Relaxed point defects in SrAl4O7 (C2/c)

Each is one defect in a periodic cell, named by the atoms that it adds and removes. Nearby atoms may have rearranged, and its site needn't be the most stable one. Unless it was free, the lattice is the bulk crystal's, which may come from another functional.

Cu in place of one Al atom (Al31CuO56Sr8, charge +3, atomic moments summing to 0.9 μB), loosely relaxed in r2SCAN:
96
Lattice="-1.5625 9.0297 5.3248 -1.5625 -9.0297 5.3248 11.4963 0 5.3642" pbc="T T T"
Al 1.779 -0.719 1.522
O 3.328 -0.431 2.29
O 0.596 -0.145 2.862
O 0.959 2.891 3.158
Al 0.428 -5.142 3.833
Al 0.393 4.427 3.817
O 5.416 0.155 3.876
Al 3.859 -0.589 4.032
O 0.907 0.442 4.071
Al 6.97 -0.565 4.162
Cu 2.062 1.943 4.179
O -1.163 -4.332 4.272
O 3.677 -2.246 4.399
O 3.114 3.59 4.773
O 3.517 -4.901 5.063
O 2.883 0.521 5.08
O 9.897 -0.239 5.157
O 0.795 -5.063 5.661
O 0.731 4.142 5.683
O 7.257 -0.507 5.926
Al -0.575 -4.023 6.026
O -0.269 -2.316 6.057
O 6.285 2.157 6.268
O -0.343 6.782 6.333
Al 2.417 -5.338 6.362
Al 2.28 3.6 6.429
Al 8.924 -0.776 6.495
O 4.553 -0.286 6.649
Sr 4.566 -2.888 6.685
Sr 10.994 1.794 6.725
Al -0.409 5.088 6.673
Al 6.103 0.533 6.791
Al 6.729 -5.297 6.936
O -1.967 -4.6 6.905
Al 6.705 3.698 6.934
Sr 4.687 6.194 6.856
O -1.956 4.276 6.953
O 2.801 -6.877 7.074
O 9.394 -2.327 7.126
Al 2.956 0.366 7.071
O 2.529 2.06 7.213
O 8.388 3.998 7.518
O 8.405 -4.991 7.551
Al 0.151 -1.673 7.623
O 2.668 -4.252 7.732
O 1.754 -0.847 7.742
O 2.737 4.78 7.653
O 9.206 0.314 7.848
O 5.729 -4.844 8.291
O -0.972 -0.531 8.302
O 5.707 4.176 8.289
O 0.071 4.962 8.418
O 0.02 -3.334 8.556
O 6.477 0.526 8.558
O -0.968 2.215 8.797
O 5.53 -2.173 8.932
Al 1.718 5.239 9.04
O 5.69 6.853 8.987
Al 1.675 -3.853 9.088
O 3.71 0.177 9.083
Al 8.148 0.817 9.149
Sr 3.964 -6.315 9.247
Al 8.699 -5.017 9.304
Sr 10.238 -1.603 9.334
Sr 3.819 2.817 9.338
Al 8.759 3.984 9.281
Al 5.314 -0.54 9.402
O 10.242 4.883 9.488
Al 5.915 -3.709 9.618
Al 2.266 -0.746 9.571
Al -0.649 0.684 9.551
Al 5.973 5.278 9.638
O 8.501 -6.633 9.827
O 8.646 2.346 9.792
O 2.223 -2.451 9.974
O 7.611 -3.951 10.226
O 0.947 0.269 10.24
O 7.627 4.969 10.233
O 8.451 -0.277 10.508
O 4.861 -4.225 10.92
O -1.733 0.406 10.913
O 4.907 4.848 10.939
O 5.679 -0.451 11.16
O 4.726 2.189 11.602
O 2.986 -0.251 11.749
Al 7.336 -0.737 11.797
Al 7.919 -3.9 12.001
Al 1.404 0.506 11.974
Al 7.997 5.055 11.972
Al 4.529 0.554 12.089
Sr 9.444 1.645 12.065
O 7.66 -2.282 12.491
O 7.574 0.399 13.125
O 4.882 0.54 13.854
Al 6.542 0.861 14.456
Sr 8.508 -1.631 14.769

Fe in place of one Al atom (Al31FeO56Sr8, charge -1, atomic moments summing to 3.9 μB), loosely relaxed in r2SCAN:
96
Lattice="-1.5625 9.0297 5.3248 -1.5625 -9.0297 5.3248 11.4963 0 5.3642" pbc="T T T"
Sr -0.147 1.728 1.253
Al 1.906 -0.885 1.513
O 3.593 -0.6 2.078
O 0.898 -0.419 2.851
O 0.944 2.267 3.376
Sr -0.988 -1.723 3.893
Al 3.929 -0.587 3.864
Al 0.249 -5.012 4.05
Al 7.035 -0.542 4.045
O 5.471 0.222 3.954
Fe 0.192 3.864 3.967
Al 1.174 0.751 4.135
O 3.586 -2.189 4.393
O 2.835 0.506 4.76
O 3.279 -4.812 5.141
O 10.199 -0.383 5.053
O 3.24 4.245 5.156
O 0.133 0.329 5.471
O 7.471 -0.391 5.785
O 0.59 -5.056 5.882
O -0.163 -2.316 6.138
O 0.51 3.673 6.088
O -0.06 6.598 6.199
O 6.327 2.218 6.28
Al 9.124 -0.737 6.389
Al 2.263 -5.33 6.467
Al 3.149 0.515 6.543
Al 2.231 3.647 6.467
O 4.715 -0.248 6.633
Sr -1.666 1.775 6.584
Al -0.58 4.981 6.585
Al -0.498 -3.907 6.749
Sr 4.367 -2.818 6.727
Al 6.264 0.549 6.711
Sr 4.353 6.189 6.736
Al 0.327 -0.796 6.805
Al 6.533 -5.267 6.982
Al 6.598 3.776 6.995
O 2.757 -6.889 7.066
O 9.363 -2.302 7.087
O 2.851 2.124 7.064
O 2.02 -0.598 7.402
O 8.169 -4.904 7.615
O 8.248 4.173 7.635
O 9.415 0.39 7.716
O 2.522 -4.245 7.828
O 2.529 4.755 7.815
O -0.662 -0.256 8.138
O 5.465 -4.893 8.321
O 5.51 4.134 8.317
O -0.158 -3.699 8.483
O 6.69 0.422 8.458
O -0.205 5.125 8.519
O 5.508 -2.204 8.933
O -0.971 2.373 8.948
O 5.501 6.818 8.943
Al 1.475 -3.676 9.127
Al 8.351 0.776 9.059
Al 1.474 5.305 9.095
Sr -2.463 -1.736 9.244
Al 2.342 -0.549 9.198
Al 8.626 -5.059 9.34
O 3.9 0.231 9.269
Sr 3.539 -6.223 9.413
Al 5.467 -0.532 9.36
Sr 3.599 2.814 9.375
Al 8.671 4.029 9.385
O 10.161 -4.267 9.534
Al -0.467 0.822 9.51
Al 5.771 -3.763 9.638
Al 5.768 5.259 9.648
O 8.664 2.339 9.743
O 8.583 -6.722 9.782
O 2.044 -2.148 9.755
O 10.124 4.909 9.83
O 1.23 0.576 10.064
O 7.42 -4.112 10.263
O 7.392 4.888 10.292
O 8.628 -0.354 10.378
O -1.448 0.248 10.834
O 4.726 -4.134 10.993
O 4.687 4.885 10.976
O 5.898 -0.388 11.107
O 4.701 2.207 11.599
Al 7.562 -0.703 11.722
O 3.116 -0.229 11.938
Al 1.554 0.541 11.856
Al 7.866 -3.929 11.985
Al 4.677 0.538 12.029
Al 7.826 5.051 12.021
O 9.417 -4.688 12.207
O 9.346 4.25 12.293
O 7.839 -2.266 12.422
O 7.846 0.426 13.038
O 5.122 0.393 13.771
Al 6.778 0.749 14.384

Fe in place of one Al atom (Al31FeO56Sr8, charge +1, atomic moments summing to 3.8 μB), relaxed in r2SCAN:
96
Lattice="-1.5625 9.0297 5.3248 -1.5625 -9.0297 5.3248 11.4963 0 5.3642" pbc="T T T"
Al 1.791 -0.772 1.534
O 3.423 -0.502 2.173
O 0.737 -0.288 2.893
O 0.405 2.335 3.577
Al 3.834 -0.609 3.929
O -1.166 -4.281 4.009
O 5.355 0.22 3.988
Al 0.403 -5.039 4.081
Al 6.92 -0.544 4.108
Al 0.358 4.034 4.081
Fe 0.968 0.813 4.285
O 3.659 -2.237 4.423
O 2.614 0.329 4.895
O 3.497 -4.903 5.091
O 10.001 -0.299 5.13
O 3.486 4.118 5.071
O -0.047 0.487 5.705
O 0.787 -4.974 5.842
O 0.778 4.034 5.828
O 7.305 -0.496 5.87
O -0.222 -2.294 6.229
O 6.344 2.168 6.256
O -0.218 6.711 6.256
Al 2.452 -5.299 6.433
Al 2.452 3.705 6.415
Al 8.969 -0.776 6.457
Sr 11.058 1.727 6.626
O -1.944 -4.731 6.671
Al -0.386 -3.953 6.722
Sr 4.619 -2.835 6.674
O 4.601 -0.249 6.652
Al 3.03 0.481 6.694
O -1.946 4.312 6.662
Al -0.38 5.063 6.748
Sr 4.594 6.202 6.679
Al 6.154 0.538 6.769
Al 6.731 -5.308 6.898
Al 6.721 3.729 6.9
Al 0.175 -0.788 6.975
O 2.787 -6.855 7.117
O 9.358 -2.334 7.101
O 2.807 2.141 7.064
O 8.41 -5.015 7.473
O 1.836 -0.533 7.541
O 8.396 4.012 7.477
O 2.717 4.816 7.746
O 2.723 -4.168 7.753
O 9.253 0.324 7.803
O 5.704 -4.855 8.236
O 5.684 4.181 8.231
O -0.899 -0.334 8.258
O 0.004 -4.057 8.491
O 6.532 0.495 8.535
O 0.008 5.011 8.508
O 5.572 -2.177 8.911
O -0.986 2.352 8.909
O 5.547 6.858 8.914
Al 1.68 -3.76 9.092
Al 8.201 0.797 9.122
Al 1.689 5.249 9.089
Al 8.765 -5.041 9.242
Al 8.752 3.988 9.245
Sr 3.848 -6.224 9.324
Al 2.231 -0.568 9.316
O 3.793 0.207 9.269
Sr 3.823 2.796 9.322
Sr 10.244 -1.749 9.35
Al 5.364 -0.546 9.414
O 10.302 4.781 9.356
Al 5.946 -3.731 9.567
Al -0.605 0.802 9.57
Al 5.931 5.3 9.563
O 8.55 -6.673 9.745
O 2.016 -2.209 9.788
O 8.571 2.358 9.771
O 7.624 -3.998 10.147
O 7.607 5.032 10.14
O 1.054 0.481 10.167
O 8.478 -0.31 10.467
O 4.9 -4.187 10.89
O -1.649 0.37 10.905
O 4.903 4.838 10.894
O 5.739 -0.496 11.178
O 4.787 2.166 11.571
Al 7.407 -0.781 11.772
Al 7.986 -3.968 11.918
O 3.016 -0.223 11.94
Al 1.456 0.55 11.931
Al 7.987 5.067 11.9
Al 4.582 0.535 12.081
Sr 9.436 1.772 12.08
O 7.792 -2.335 12.424
O 7.638 0.334 13.111
O 4.932 0.501 13.852
Al 6.598 0.797 14.432
Sr 8.7 -1.691 14.687

Fe in place of one Al atom (Al31FeO56Sr8, charge -3, atomic moments summing to 3.5 μB), loosely relaxed in r2SCAN:
96
Lattice="-1.5625 9.0297 5.3248 -1.5625 -9.0297 5.3248 11.4963 0 5.3642" pbc="T T T"
Sr -0.228 1.758 1.34
Al 1.881 -0.855 1.523
O 3.571 -0.593 2.11
O 0.859 -0.41 2.861
O 1.055 2.3 3.392
Sr -1.059 -1.694 3.916
Al 3.932 -0.595 3.895
Fe -0.101 3.693 3.895
Al 7.031 -0.538 4.041
O 5.466 0.227 3.976
Al 0.313 -5.018 4.144
Al 1.163 0.771 4.143
O 3.663 -2.209 4.433
O 2.81 0.464 4.785
O 10.17 -0.341 5.075
O 3.346 -4.834 5.188
O 3.285 4.245 5.179
O 0.118 0.329 5.475
O 7.437 -0.408 5.787
O 0.648 -5.024 5.918
O -0.174 -2.315 6.12
O 0.567 3.721 6.116
O -0.065 6.61 6.211
O 6.194 2.163 6.28
Al 9.092 -0.723 6.4
Al 2.308 -5.332 6.507
Sr -1.66 1.854 6.484
Al 2.275 3.635 6.472
O 4.665 -0.323 6.637
Al 3.122 0.488 6.56
Al 6.201 0.496 6.703
Sr 4.403 6.175 6.732
Al -0.468 -3.892 6.81
Sr 4.436 -2.855 6.779
Al 0.294 -0.798 6.811
Al -0.412 5.009 6.779
Al 6.622 -5.257 7.003
Al 6.547 3.716 6.967
O 2.783 -6.893 7.095
O 9.363 -2.282 7.09
O 2.876 2.108 7.081
O 1.979 -0.596 7.431
O 8.249 -4.889 7.641
O 8.178 3.994 7.554
O 9.334 0.404 7.738
O 2.571 4.74 7.839
O 2.549 -4.248 7.867
O -0.696 -0.244 8.138
O 5.535 -4.877 8.329
O 5.49 4.158 8.299
O 6.62 0.362 8.442
O -0.149 -3.626 8.507
O -0.126 5.104 8.59
O -0.945 2.397 8.935
O 5.509 6.826 8.927
O 5.484 -2.228 8.989
O 10.003 4.998 8.961
Al 8.249 0.771 9.075
Al 1.466 -3.678 9.154
Sr -2.506 -1.712 9.239
Al 2.316 -0.56 9.215
Al 1.567 5.288 9.151
O 10.266 -4.251 9.281
O 3.872 0.225 9.283
Al 8.655 3.919 9.327
Sr 3.577 -6.196 9.413
Al 8.691 -4.994 9.445
Al 5.428 -0.559 9.394
Sr 3.672 2.796 9.384
Al -0.489 0.829 9.509
Al 5.815 5.269 9.634
Al 5.834 -3.78 9.692
O 8.625 -6.688 9.799
O 2.076 -2.16 9.789
O 8.282 2.305 9.862
O 1.201 0.552 10.09
O 7.443 4.931 10.249
O 7.455 -4.08 10.35
O 8.593 -0.367 10.372
O -1.471 0.277 10.846
O 4.69 -4.202 10.955
O 4.754 4.884 10.983
O 5.873 -0.374 11.125
O 4.717 2.225 11.619
Al 7.542 -0.697 11.731
O 9.499 -4.699 11.867
Al 1.542 0.534 11.879
O 9.471 4.373 11.932
O 3.114 -0.218 11.97
Al 7.881 5.073 11.997
Al 4.674 0.562 12.058
Al 7.93 -3.972 12.234
O 7.795 -2.248 12.419
O 7.832 0.442 13.042
O 5.116 0.428 13.796
Al 6.785 0.796 14.398

Fe in place of one Al atom (Al31FeO56Sr8, charge -2, atomic moments summing to 3.2 μB), loosely relaxed in r2SCAN:
96
Lattice="-1.5625 9.0297 5.3248 -1.5625 -9.0297 5.3248 11.4963 0 5.3642" pbc="T T T"
Sr -0.179 1.774 1.283
Al 1.899 -0.859 1.512
O 3.592 -0.586 2.083
O 0.889 -0.38 2.841
O 1.119 2.317 3.299
Sr -0.967 -1.725 3.879
Al 3.935 -0.581 3.868
Al 7.047 -0.547 4.027
O 5.483 0.22 3.953
Fe -0.047 3.587 3.975
Al 0.246 -4.983 4.058
Al 1.187 0.805 4.114
O 3.59 -2.181 4.399
O 2.849 0.523 4.753
O 10.214 -0.378 5.058
O 3.277 -4.792 5.17
O 3.23 4.275 5.189
O 0.176 0.335 5.46
O 7.472 -0.403 5.767
O 0.583 -5.024 5.897
O -0.169 -2.303 6.117
O 0.52 3.659 6.187
O -0.053 6.616 6.216
O 6.317 2.195 6.288
Al 9.126 -0.732 6.384
Al 2.245 -5.322 6.484
Al 3.147 0.516 6.536
Sr -1.609 1.825 6.516
Al 2.232 3.657 6.497
Al -0.583 4.984 6.538
O 4.702 -0.271 6.611
Sr 4.353 -2.835 6.726
Al 6.255 0.519 6.695
Sr 4.366 6.174 6.743
Al -0.489 -3.874 6.815
Al 0.333 -0.793 6.794
Al 6.541 -5.268 6.972
Al 6.616 3.749 7.004
O 2.765 -6.882 7.065
O 9.355 -2.3 7.077
O 2.886 2.13 7.066
O 2.027 -0.597 7.406
O 8.167 -4.895 7.603
O 8.265 4.145 7.631
O 9.377 0.399 7.717
O 2.495 -4.253 7.861
O 2.553 4.753 7.856
O -0.646 -0.223 8.121
O 5.455 -4.9 8.302
O 5.519 4.133 8.311
O 6.667 0.349 8.432
O -0.171 -3.539 8.516
O -0.21 5.162 8.542
O 5.465 -2.229 8.943
O 5.519 6.811 8.931
O -0.963 2.401 8.962
Al 8.302 0.75 9.068
Al 1.467 5.312 9.107
Al 1.441 -3.647 9.155
Sr -2.368 -1.803 9.217
Al 2.346 -0.546 9.201
Al 8.63 -5.051 9.331
O 3.902 0.237 9.275
Sr 3.495 -6.214 9.433
Al 5.453 -0.557 9.367
Sr 3.612 2.828 9.378
Al 8.729 3.931 9.39
O 10.155 -4.25 9.475
Al -0.469 0.843 9.502
Al 5.758 -3.787 9.635
Al 5.812 5.252 9.64
O 8.585 -6.718 9.767
O 2.095 -2.141 9.78
O 8.348 2.294 9.838
O 10.143 4.898 9.88
O 1.233 0.581 10.064
O 7.407 -4.115 10.251
O 7.437 4.895 10.266
O 8.625 -0.412 10.353
O -1.443 0.262 10.826
O 4.725 -4.17 10.993
O 4.708 4.883 10.961
O 5.901 -0.398 11.106
O 4.698 2.206 11.595
Al 7.574 -0.708 11.72
Al 1.557 0.547 11.856
Al 7.861 -3.932 11.978
O 3.121 -0.223 11.952
Al 4.688 0.54 12.028
Al 7.837 5.051 12.002
O 9.429 -4.646 12.119
O 9.353 4.26 12.293
O 7.815 -2.272 12.433
O 7.863 0.425 13.025
O 5.143 0.387 13.764
Al 6.807 0.742 14.38

Fe in place of one Al atom (Al31FeO56Sr8, atomic moments summing to 4.8 μB), relaxed in r2SCAN:
96
Lattice="-1.5625 9.0297 5.3248 -1.5625 -9.0297 5.3248 11.4963 0 5.3642" pbc="T T T"
Sr -0.329 1.698 1.282
Al 1.801 -0.825 1.554
O 3.475 -0.539 2.135
O 0.766 -0.395 2.893
O 0.67 2.275 3.499
Al 3.84 -0.557 3.91
Sr -1.138 -1.72 3.959
O 5.39 0.227 3.991
Al 0.356 -5.052 4.112
Al 6.952 -0.536 4.081
Fe 0.351 3.974 4.074
Al 1.027 0.733 4.209
O 3.604 -2.18 4.435
O 2.694 0.494 4.803
O 3.426 -4.854 5.122
O 10.067 -0.343 5.1
O 3.392 4.194 5.112
O -0.022 0.344 5.544
O 7.35 -0.457 5.839
O 0.722 -5.027 5.882
O 0.696 3.916 5.982
O -0.196 -2.32 6.19
O -0.145 6.65 6.221
O 6.301 2.186 6.256
Al 9.013 -0.764 6.43
Al 2.398 -5.312 6.456
Al 2.402 3.703 6.466
Al 3.058 0.525 6.577
Sr -1.889 1.73 6.635
Al -0.423 -3.939 6.735
Sr 4.527 -2.809 6.697
O 4.617 -0.244 6.656
Al 6.169 0.54 6.743
Sr 4.512 6.228 6.701
Al -0.427 5.046 6.789
Al 6.663 -5.288 6.932
Al 0.22 -0.784 6.872
Al 6.648 3.744 6.919
O 2.79 -6.872 7.094
O 9.349 -2.324 7.097
O 2.845 2.153 7.095
O 8.326 -4.974 7.525
O 1.899 -0.526 7.459
O 8.315 4.048 7.508
O 2.677 -4.202 7.79
O 9.287 0.355 7.761
O 2.653 4.83 7.793
O -0.804 -0.316 8.206
O 5.618 -4.869 8.268
O 5.609 4.168 8.26
O -0.013 -3.866 8.482
O 6.57 0.466 8.502
O -0.067 5.051 8.561
O 5.546 -2.186 8.923
O -0.969 2.351 8.92
O 5.521 6.846 8.924
Al 1.645 -3.701 9.107
Al 8.233 0.774 9.094
Al 1.621 5.299 9.12
Al 2.272 -0.536 9.234
Al 8.722 -5.053 9.282
Sr -2.676 -1.694 9.294
O 3.833 0.23 9.309
Al 8.668 3.977 9.269
Sr 3.729 -6.226 9.354
O 10.285 -4.296 9.396
Al 5.393 -0.54 9.405
Sr 3.744 2.799 9.363
O 10.202 4.801 9.375
Al -0.555 0.791 9.548
Al 5.884 -3.744 9.594
Al 5.858 5.289 9.594
O 8.575 -6.698 9.766
O 2.075 -2.161 9.765
O 8.579 2.333 9.763
O 1.123 0.519 10.121
O 7.549 -4.049 10.191
O 7.514 4.975 10.191
O 8.502 -0.346 10.423
O 4.819 -4.164 10.916
O -1.578 0.305 10.88
O 4.816 4.861 10.928
O 5.787 -0.464 11.165
O 4.762 2.184 11.584
Al 7.453 -0.765 11.757
Al 1.483 0.536 11.898
Al 7.933 5.06 11.941
Al 7.943 -3.971 11.95
O 3.048 -0.221 11.978
O 9.497 4.306 12.048
O 9.514 -4.724 12.068
Al 4.611 0.539 12.068
O 7.798 -2.323 12.428
O 7.723 0.358 13.085
O 5.007 0.462 13.827
Al 6.67 0.775 14.417

Fe in place of one Al atom (Al31FeO56Sr8, charge +3, atomic moments summing to 2 μB), relaxed in r2SCAN:
96
Lattice="-1.5625 9.0297 5.3248 -1.5625 -9.0297 5.3248 11.4963 0 5.3642" pbc="T T T"
Al 1.733 -0.744 1.586
O 3.317 -0.42 2.28
O 0.626 -0.27 2.992
O 0.609 2.326 3.522
O 5.355 0.211 3.828
O -1.099 4.687 3.936
O -1.156 -4.387 4.005
Al 0.494 -5.113 4.114
Al 6.898 -0.566 4.092
Al 3.798 -0.528 4.052
Al 0.475 4.015 4.141
Fe 0.949 0.812 4.309
O 3.596 -2.174 4.463
O 2.501 0.458 4.937
O 3.568 -4.846 5.124
O 9.913 -0.319 5.121
O 3.487 4.086 5.091
O -0.034 0.339 5.645
O 0.849 -4.993 5.853
O 7.239 -0.544 5.856
O 0.791 4.023 5.889
O -0.174 -2.309 6.228
O 6.424 2.163 6.196
O -0.28 6.723 6.341
O -1.871 -4.66 6.415
Al 2.526 -5.279 6.456
Al 8.904 -0.809 6.461
O 4.554 -0.188 6.455
Al 2.489 3.701 6.472
Sr 4.658 -2.831 6.624
Sr 10.958 1.721 6.617
Al -0.28 -3.948 6.741
Al 6.135 0.558 6.716
Sr 4.655 6.152 6.677
Al 6.81 3.715 6.843
O -1.947 4.343 6.826
Al -0.342 5.069 6.826
Al 6.758 -5.324 6.851
O 2.858 -6.826 7.136
O 9.297 -2.361 7.129
Al 0.187 -0.836 7.051
Al 3.133 0.481 7.211
O 2.838 2.168 7.184
O 8.454 -5.084 7.417
O 8.517 3.963 7.391
O 1.774 -0.527 7.714
O 2.763 -4.143 7.773
O 9.195 0.301 7.799
O 2.748 4.859 7.773
O 5.756 -4.831 8.186
O -0.98 -0.353 8.246
O 5.816 4.185 8.199
O 0.046 -4.059 8.497
O 6.473 0.539 8.494
O 0.048 4.977 8.561
O 5.552 -2.142 8.851
O -1.032 2.297 8.915
O 5.605 6.859 8.873
O 3.758 0.222 9.029
Al 1.732 -3.764 9.123
Al 8.147 0.818 9.104
Al 1.721 5.297 9.12
Al 8.692 -5.099 9.184
Al 8.815 3.963 9.168
Sr 3.889 -6.209 9.309
Sr 3.889 2.92 9.33
Sr 10.148 -1.737 9.413
Al 5.349 -0.527 9.379
Al 5.959 -3.69 9.501
Al 6.039 5.318 9.52
Al 2.213 -0.563 9.565
Al -0.689 0.749 9.601
O 8.451 -6.693 9.746
O 8.607 2.36 9.754
O 2.051 -2.244 9.869
O 7.665 -3.927 10.045
O 7.736 5.065 10.093
O 0.924 0.448 10.264
O 8.392 -0.285 10.459
O 5.013 4.837 10.847
O 4.981 -4.18 10.857
O -1.767 0.351 10.934
O 5.661 -0.499 11.14
O 4.766 2.161 11.529
O 2.958 -0.211 11.656
Al 7.999 -3.929 11.811
Al 7.33 -0.783 11.762
Al 7.98 5.073 11.87
Al 4.515 0.542 12.044
Al 1.396 0.553 12.02
Sr 9.365 1.733 12.109
O 7.763 -2.337 12.395
O 7.561 0.317 13.108
O 4.857 0.498 13.803
Al 6.513 0.773 14.42
Sr 8.63 -1.717 14.704

Fe in place of one Al atom (Al31FeO56Sr8, charge +2, atomic moments summing to 2.8 μB), loosely relaxed in r2SCAN:
96
Lattice="-1.5625 9.0297 5.3248 -1.5625 -9.0297 5.3248 11.4963 0 5.3642" pbc="T T T"
Al 1.764 -0.743 1.597
O 3.348 -0.412 2.295
O 0.658 -0.284 3.006
O 0.625 2.308 3.556
O 5.381 0.23 3.821
O -1.156 -4.305 4.008
O -1.134 4.718 3.988
Al 0.414 -5.059 4.092
Al 6.924 -0.554 4.079
Al 3.836 -0.535 4.08
Al 0.44 4.033 4.103
Fe 0.967 0.796 4.337
O 3.597 -2.185 4.462
O 2.527 0.423 5.007
O 3.534 -4.845 5.114
O 9.942 -0.307 5.1
O 3.516 4.11 5.1
O -0.042 0.34 5.654
O 0.817 -4.983 5.847
O 7.268 -0.52 5.84
O 0.813 4.03 5.85
O 6.385 2.174 6.21
O -0.249 -2.323 6.256
O -0.246 6.73 6.334
Al 2.484 -5.278 6.443
Al 8.937 -0.797 6.441
O 4.567 -0.205 6.408
Al 2.488 3.711 6.456
Sr 4.64 -2.868 6.644
Sr 10.982 1.742 6.613
O -1.928 -4.748 6.667
Al -0.364 -3.985 6.732
Al 6.144 0.555 6.708
O -1.922 4.301 6.651
Sr 4.638 6.166 6.678
Al -0.362 5.054 6.77
Al 6.772 -5.31 6.869
Al 6.768 3.728 6.869
O 2.852 -6.821 7.128
O 9.341 -2.35 7.087
Al 0.154 -0.855 7.054
Al 3.094 0.474 7.079
O 2.836 2.17 7.165
O 8.454 -5.05 7.437
O 8.445 3.983 7.452
O 1.762 -0.535 7.668
O 2.76 -4.156 7.773
O 9.215 0.309 7.781
O 2.737 4.857 7.77
O 5.755 -4.835 8.204
O 5.736 4.19 8.201
O -0.971 -0.331 8.264
O 0.053 -4.062 8.496
O 6.487 0.51 8.478
O 0.024 4.982 8.522
O 5.57 -2.163 8.866
O -1.035 2.328 8.919
O 5.585 6.859 8.88
O 3.767 0.207 8.991
Al 1.722 -3.762 9.117
Al 8.165 0.792 9.094
Al 1.687 5.293 9.102
Al 8.775 -5.054 9.213
Al 8.795 3.963 9.222
Sr 3.898 -6.183 9.303
Sr 3.848 2.904 9.35
Sr 10.158 -1.801 9.391
Al 5.35 -0.541 9.369
Al 5.982 -3.71 9.533
Al 2.215 -0.555 9.495
Al 5.995 5.309 9.533
Al -0.675 0.786 9.608
O 8.507 -6.676 9.724
O 2.046 -2.228 9.847
O 8.594 2.335 9.752
O 7.665 -3.967 10.111
O 7.673 5.044 10.106
O 0.956 0.461 10.246
O 8.409 -0.322 10.437
O 4.955 -4.177 10.866
O 4.964 4.84 10.862
O -1.726 0.368 10.956
O 5.681 -0.5 11.127
O 4.794 2.171 11.535
O 2.991 -0.203 11.684
Al 7.353 -0.799 11.751
Al 8.008 -3.97 11.889
Al 8.016 5.06 11.877
Al 4.55 0.549 12.04
Al 1.425 0.557 12.017
Sr 9.352 1.767 12.112
O 7.757 -2.347 12.411
O 7.576 0.323 13.08
O 4.892 0.505 13.798
Al 6.555 0.795 14.406
Sr 8.642 -1.716 14.703
